Relaxed structures: P-3m1 SnSe2(0001) on P-1 Bi4O7(010)

4 cells of SnSe2(0001) on 1 of Bi4O7(010), with [1-100] along [100]; the film is strained by +2.5% and +0.5% in the plane and −1.3% along its normal. The learned potential PET-MAD placed the film on the substrate, for up to three pairs of terminations. DFT then relaxed up to 6 Å on each side of the interface, with the rest of the substrate held and the rest of the film rigid, and the same atoms of each slab alone.

The interface (32 Bi, 56 O, 32 Se and 16 Sn atoms), relaxed in r2SCAN+rVV10:
136
Lattice="6.7242 0 0 -0.1477 7.7999 0 0 0 64" pbc="T T F"
Bi 3.318 3.517 7.153
Bi 0.043 1.35 7.535
O 1.371 3.044 7.799
O 1.212 7.69 8.005
O 4.365 2.098 8.23
O 3.961 5.085 8.286
O 6.417 1.307 9.678
O 3.711 7.494 9.894
O 6.413 5.804 10.015
Bi 0.862 3.662 10.233
Bi 1.255 7.458 10.157
Bi 4.397 1.654 10.328
Bi 4.394 5.551 10.289
O 2.402 1.987 10.687
O 2.353 5.226 10.661
O 5.035 3.587 10.866
O 4.736 1.331 12.366
O 0.738 3.416 12.433
O 4.569 5.9 12.365
O 0.77 0 12.688
Bi 5.538 3.609 13.422
Bi 1.917 5.627 13.385
Bi 1.896 1.75 13.577
Bi 5.37 7.532 13.614
O -0.06 5.359 14.312
O 6.675 1.955 14.527
O 2.714 4.071 14.666
O 2.714 7.226 14.653
O 2.367 1.754 16.144
O 4.976 3.381 16.256
O 5.026 0.18 16.434
Bi 2.944 3.704 16.727
Bi 6.131 5.583 16.679
Bi 2.87 7.604 16.727
Bi 6.482 1.825 16.774
O 0.863 7.227 17.019
O 0.912 4.027 17.197
O 3.521 5.653 17.309
O 3.175 0.181 18.8
O 3.174 3.337 18.787
O 5.938 5.452 18.926
O 5.948 2.048 19.142
Bi 0.371 7.675 19.839
Bi 3.992 5.657 19.876
Bi 0.35 3.798 20.031
Bi 3.972 1.78 20.068
O 5.119 7.407 20.765
O 5.129 4.003 20.981
O 1.316 1.474 21.107
O 1.168 6.119 21.12
O 0.821 3.803 22.598
O 3.43 5.429 22.709
O 3.48 2.229 22.888
Bi 4.585 7.631 23.133
Bi 1.472 1.852 23.18
Bi 4.936 3.873 23.227
Bi 1.398 5.752 23.18
O 6.189 1.475 23.473
O 6.09 6.075 23.651
O 1.975 7.701 23.763
O 1.628 5.385 25.241
O 1.629 2.229 25.254
O 4.392 7.5 25.38
O 4.402 4.096 25.595
Bi 5.697 1.924 26.293
Bi 2.446 7.705 26.33
Bi 2.426 3.828 26.522
Bi 5.529 5.846 26.485
O 3.712 1.656 27.204
O 6.467 0.336 27.541
O 6.524 3.537 27.528
O 3.601 6.043 27.453
O 6.041 5.858 29.006
O 1.933 7.455 29.195
O 1.987 4.217 29.258
Bi -0.062 3.893 29.606
Bi -0.069 7.795 29.573
Bi 3.077 1.995 29.749
Bi 3.463 5.794 29.651
O 4.638 3.616 29.825
O 0.627 1.951 29.991
O 4.78 0.348 30.197
O 0.325 4.386 31.59
O -0.031 7.366 31.654
O 3.141 1.776 31.882
O 2.952 6.421 32.016
Bi 4.438 0.283 32.36
Bi 1.022 5.936 32.727
Se 2.336 0.163 35.398
Se 5.659 2.114 35.383
Se 2.272 4.03 35.401
Se 5.538 6 35.404
Sn 0.071 0.171 36.952
Sn 3.428 2.11 36.974
Sn 0.022 4.05 36.962
Sn 3.317 6.002 36.978
Se 4.569 0.163 38.52
Se 1.17 2.107 38.514
Se 4.503 4.066 38.522
Se 1.079 6.023 38.51
Se 2.314 0.16 41.528
Se 5.64 2.11 41.528
Se 2.241 4.06 41.528
Se 5.566 6.01 41.528
Sn 0.073 0.157 43.084
Sn 3.398 2.107 43.084
Sn -0.001 4.057 43.084
Sn 3.324 6.007 43.084
Se 4.555 0.148 44.64
Se 1.156 2.098 44.64
Se 4.481 4.048 44.64
Se 1.082 5.998 44.64
Se 2.314 0.16 47.67
Se 5.64 2.11 47.67
Se 2.241 4.06 47.67
Se 5.566 6.01 47.67
Sn 0.073 0.157 49.226
Sn 3.398 2.107 49.226
Sn -0.001 4.057 49.226
Sn 3.324 6.007 49.226
Se 4.555 0.148 50.782
Se 1.156 2.098 50.782
Se 4.481 4.048 50.782
Se 1.082 5.998 50.782
Se 2.319 0.154 53.777
Se 5.644 2.104 53.777
Se 2.245 4.054 53.777
Se 5.57 6.004 53.777
Sn 0.08 0.152 55.333
Sn 3.406 2.102 55.333
Sn 0.006 4.052 55.333
Sn 3.332 6.002 55.333
Se 4.562 0.149 56.882
Se 1.163 2.099 56.882
Se 4.489 4.049 56.882
Se 1.09 5.999 56.882

The strained slab of P-3m1 SnSe2(0001) alone (32 Se and 16 Sn atoms), relaxed in r2SCAN+rVV10:
48
Lattice="6.7242 0 0 -0.1477 7.7999 0 0 0 34.56" pbc="T T F"
Se 2.325 0.184 6.554
Se 5.651 2.134 6.554
Se 2.252 4.084 6.554
Se 5.577 6.034 6.554
Sn 0.087 0.177 8.102
Sn 3.412 2.127 8.102
Sn 0.013 4.077 8.102
Sn 3.338 6.027 8.102
Se 4.57 0.173 9.657
Se 1.171 2.123 9.657
Se 4.496 4.073 9.657
Se 1.097 6.023 9.657
Se 2.325 0.171 12.652
Se 5.651 2.121 12.652
Se 2.252 4.071 12.652
Se 5.577 6.021 12.652
Sn 0.084 0.168 14.209
Sn 3.409 2.118 14.209
Sn 0.01 4.068 14.209
Sn 3.335 6.018 14.209
Se 4.566 0.159 15.764
Se 1.167 2.109 15.764
Se 4.492 4.059 15.764
Se 1.093 6.009 15.764
Se 2.325 0.171 18.794
Se 5.651 2.121 18.794
Se 2.252 4.071 18.794
Se 5.577 6.021 18.794
Sn 0.084 0.168 20.35
Sn 3.409 2.118 20.35
Sn 0.01 4.068 20.35
Sn 3.335 6.018 20.35
Se 4.566 0.159 21.906
Se 1.167 2.109 21.906
Se 4.492 4.059 21.906
Se 1.093 6.009 21.906
Se 2.33 0.165 24.902
Se 5.655 2.115 24.902
Se 2.256 4.065 24.902
Se 5.581 6.015 24.902
Sn 0.091 0.164 26.457
Sn 3.417 2.114 26.457
Sn 0.017 4.064 26.457
Sn 3.343 6.013 26.457
Se 4.574 0.16 28.006
Se 1.175 2.11 28.006
Se 4.5 4.06 28.006
Se 1.101 6.01 28.006

The interface (32 Bi, 56 O, 32 Se and 16 Sn atoms), relaxed in r2SCAN+rVV10:
136
Lattice="6.7242 0 0 -0.1477 7.7999 0 0 0 64" pbc="T T F"
Bi 3.303 3.601 7.137
Bi 3.481 7.545 7.59
O 1.489 3.556 7.916
O 1.528 7.551 7.998
O 4.079 1.952 8.249
O 4.013 5.303 8.198
O 3.842 7.51 9.711
O 6.393 1.362 9.918
O 6.328 5.863 9.971
Bi 0.891 3.574 10.088
Bi 0.985 7.562 10.159
Bi 4.419 1.684 10.409
Bi 4.354 5.527 10.359
O 2.364 5.208 10.65
O 2.409 1.964 10.711
O 5.019 3.614 10.86
O 4.616 1.299 12.44
O 4.544 5.961 12.381
O 0.725 3.396 12.488
O 0.77 0 12.727
Bi 1.917 5.627 13.425
Bi 5.538 3.609 13.462
Bi 1.896 1.75 13.616
Bi 5.37 7.532 13.653
O -0.06 5.359 14.351
O 6.675 1.955 14.567
O 2.714 4.071 14.705
O 2.714 7.226 14.692
O 2.367 1.754 16.183
O 4.976 3.381 16.295
O 5.026 0.18 16.474
Bi 6.131 5.583 16.719
Bi 6.482 1.825 16.813
Bi 2.944 3.704 16.766
Bi 2.87 7.604 16.766
O 0.863 7.227 17.058
O 0.912 4.027 17.237
O 3.521 5.653 17.349
O 3.175 0.181 18.84
O 3.174 3.337 18.827
O 5.938 5.452 18.965
O 5.948 2.048 19.181
Bi 3.992 5.657 19.916
Bi 0.371 7.675 19.878
Bi 3.972 1.78 20.107
Bi 0.35 3.798 20.07
O 5.119 7.407 20.805
O 5.129 4.003 21.02
O 1.316 1.474 21.146
O 1.168 6.119 21.159
O 0.821 3.803 22.637
O 3.43 5.429 22.749
O 3.48 2.229 22.927
Bi 1.472 1.852 23.22
Bi 1.398 5.752 23.22
Bi 4.585 7.631 23.173
Bi 4.936 3.873 23.267
O 6.189 1.475 23.512
O 6.09 6.075 23.691
O 1.975 7.701 23.803
O 1.629 2.229 25.294
O 1.628 5.385 25.281
O 4.392 7.5 25.419
O 4.402 4.096 25.635
Bi 5.697 1.924 26.332
Bi 2.446 7.705 26.369
Bi 5.529 5.846 26.524
Bi 2.426 3.828 26.561
O 3.724 1.668 27.26
O 6.575 0.356 27.546
O 3.613 6.059 27.486
O 6.531 3.494 27.593
O 6.034 5.846 29.118
O 1.92 7.478 29.229
O 1.961 4.285 29.319
Bi -0.028 3.93 29.616
Bi -0.091 7.775 29.573
Bi 3.348 1.902 29.824
Bi 3.422 5.895 29.867
O 4.803 0.311 30.047
O 4.722 3.586 29.984
O 0.502 1.949 30.236
O 0.308 4.144 31.749
O 0.251 7.512 31.696
O 2.817 1.909 31.968
O 2.811 5.905 31.99
Bi 0.856 1.921 32.389
Bi 1.005 5.856 32.818
Se 1.832 0.062 35.413
Se 5.117 1.963 35.395
Se 1.76 3.863 35.413
Se 5.05 5.865 35.374
Sn 6.289 0.025 36.943
Sn 6.214 3.909 36.944
Sn 2.918 1.965 37.028
Sn 2.843 5.863 36.969
Se 4.071 0.005 38.535
Se 0.635 1.972 38.523
Se 3.995 3.937 38.538
Se 0.588 5.87 38.485
Se 1.805 0.014 41.538
Se 5.131 1.964 41.538
Se 1.732 3.914 41.538
Se 5.057 5.864 41.538
Sn 6.288 0.01 43.095
Sn 2.889 1.96 43.095
Sn 6.214 3.91 43.095
Sn 2.815 5.86 43.095
Se 4.046 0.002 44.65
Se 0.647 1.952 44.65
Se 3.972 3.902 44.65
Se 0.573 5.852 44.65
Se 1.805 0.014 47.68
Se 5.131 1.964 47.68
Se 1.732 3.914 47.68
Se 5.057 5.864 47.68
Sn 6.288 0.01 49.236
Sn 2.889 1.96 49.236
Sn 6.214 3.91 49.236
Sn 2.815 5.86 49.236
Se 4.046 0.002 50.792
Se 0.647 1.952 50.792
Se 3.972 3.902 50.792
Se 0.573 5.852 50.792
Se 1.81 0.007 53.788
Se 5.135 1.958 53.788
Se 1.736 3.907 53.788
Se 5.061 5.857 53.788
Sn 6.295 0.006 55.343
Sn 2.896 1.956 55.343
Sn 6.222 3.906 55.343
Sn 2.823 5.856 55.343
Se 4.053 0.003 56.892
Se 0.654 1.952 56.892
Se 3.98 3.902 56.892
Se 0.581 5.852 56.892
